Relaxed point defects in EuNiIn5 (P4/mmm)

Each is one defect in a periodic cell, named by the atoms that it adds and removes. Nearby atoms may have rearranged, and its site needn't be the most stable one. Unless it was free, the lattice is the bulk crystal's, which may come from another functional.

One interstitial Be atom (BeEu10In50Ni10), relaxed in r2SCAN with the lattice free:
71
Lattice="4.6065 -9.2145 -7.6413 -9.2143 -4.6076 -7.6411 27.641 -9.2148 -15.2837" pbc="T T T"
In 23.092 -20.76 -28.201
In 20.733 -18.569 -25.426
In 20.74 -16.092 -23.944
Eu 13.843 -18.359 -22.905
Eu 27.65 -18.398 -22.897
Eu 18.543 -18.28 -22.901
Eu 22.928 -18.291 -22.901
In 16.15 -16.07 -22.888
In 25.329 -16.118 -22.891
Eu 18.552 -13.895 -22.902
Be 20.738 -16.097 -21.619
In 13.831 -16.06 -20.563
In 27.647 -16.128 -20.564
In 9.172 -16.036 -20.559
In 25.288 -13.841 -20.559
In 11.485 -13.77 -20.538
In 16.172 -13.81 -20.538
In 18.47 -16.092 -20.428
In 23.007 -16.096 -20.428
In 20.741 -13.826 -20.428
Ni 27.609 -13.838 -19.194
Ni 13.829 -13.79 -19.091
Ni 9.261 -13.818 -18.98
Ni 18.397 -13.762 -18.981
Ni 23.07 -13.751 -18.981
In 6.923 -13.825 -17.554
In 11.557 -13.822 -17.602
In 16.101 -13.758 -17.602
In 20.734 -13.754 -17.554
In 25.383 -13.777 -17.61
In 9.257 -11.481 -17.554
In 13.804 -11.471 -17.625
In 23.075 -11.455 -17.602
In 18.423 -11.45 -17.61
Eu 9.26 -13.803 -15.264
Eu 13.829 -13.788 -15.255
Eu 18.397 -13.776 -15.264
In 2.263 -11.532 -15.255
In 6.918 -11.487 -15.302
In 11.574 -11.44 -15.256
In 20.694 -11.439 -15.255
In 16.11 -11.468 -15.247
In 4.614 -11.5 -12.994
In 9.222 -11.474 -12.994
In 6.905 -9.183 -12.994
In -0.012 -11.527 -12.896
In 13.849 -11.447 -12.896
In -2.262 -9.185 -12.922
In 2.278 -9.181 -12.922
In 11.583 -9.133 -12.918
In 16.13 -9.149 -12.787
Ni -4.551 -9.223 -11.552
Ni 4.567 -9.142 -11.553
Ni 9.262 -9.135 -11.553
Ni 0.008 -9.183 -11.449
Ni 13.801 -9.222 -11.339
In 6.925 -9.009 -10.143
In -4.425 -6.886 -10.143
In -2.31 -9.209 -9.983
In 2.327 -9.157 -9.984
In 11.489 -9.194 -9.969
In -0.023 -6.911 -9.96
In 4.627 -6.915 -9.969
In 9.248 -6.894 -9.984
In 13.794 -6.884 -9.912
In 2.358 -6.926 -7.614
In 6.943 -6.895 -7.607
Eu -4.704 -4.691 -7.617
Eu -0.006 -4.614 -7.622
In 2.325 -4.577 -5.353
In -0.163 -2.265 -2.501
